Relaxed structures from a DFT study of the gas-phase ligand exchange SiCl4 + Al(C2H5)3 → SiCl3CH2CH3 + Al(C2H5)2Cl

They can include metastable forms and fragments. Learned potentials proposed many of the starting structures.

The products' complex (1 Al, 6 C, 4 Cl, 15 H and 1 Si atoms, singlet), relaxed in ωB97X-D3(BJ):
27
pbc="F F F"
Cl 1.138 -0.383 -0.539
Si 1.837 1.544 -0.931
Cl -1.675 1.629 0.414
Cl 0.754 2.282 -2.467
Cl 3.751 1.242 -1.544
Al -1.444 -0.38 -0.295
C -1.44 -1.75 1.094
H -2.492 -2.046 1.267
H -0.951 -2.66 0.699
C -0.796 -1.33 2.423
H 0.27 -1.078 2.294
H -1.284 -0.435 2.84
H -0.848 -2.123 3.188
C 1.781 2.583 0.583
H 0.73 2.855 0.759
H 2.319 3.512 0.324
C 2.397 1.908 1.814
H 1.814 1.023 2.111
H 2.41 2.599 2.669
H 3.433 1.585 1.627
C -1.884 -0.693 -2.166
H -1.444 0.108 -2.786
H -2.978 -0.58 -2.284
C -1.441 -2.074 -2.675
H -1.711 -2.244 -3.731
H -1.899 -2.889 -2.089
H -0.348 -2.204 -2.599

The reactants' complex (1 Al, 6 C, 4 Cl, 15 H and 1 Si atoms, singlet), relaxed in ωB97X-D3(BJ):
27
pbc="F F F"
Cl -0.607 0.02 4.09
Si 0.43 1.365 3.017
Cl 1.551 0.383 1.622
Cl 1.696 2.378 4.212
Cl -0.813 2.638 2.087
Al -0.049 -0.234 -0.58
C 1.378 -1.445 -1.181
H 1.634 -2.154 -0.373
H 0.953 -2.081 -1.983
C 2.643 -0.746 -1.701
H 3.409 -1.455 -2.06
H 3.121 -0.13 -0.92
H 2.414 -0.065 -2.537
C -0.219 1.552 -1.388
H 0.253 1.535 -2.388
H 0.381 2.279 -0.81
C -1.67 2.047 -1.502
H -2.168 2.078 -0.519
H -1.746 3.059 -1.937
H -2.277 1.38 -2.137
C -1.521 -0.949 0.509
H -1.858 -0.194 1.244
H -2.395 -1.077 -0.16
C -1.205 -2.278 1.21
H -2.045 -2.655 1.819
H -0.952 -3.065 0.481
H -0.336 -2.187 1.883
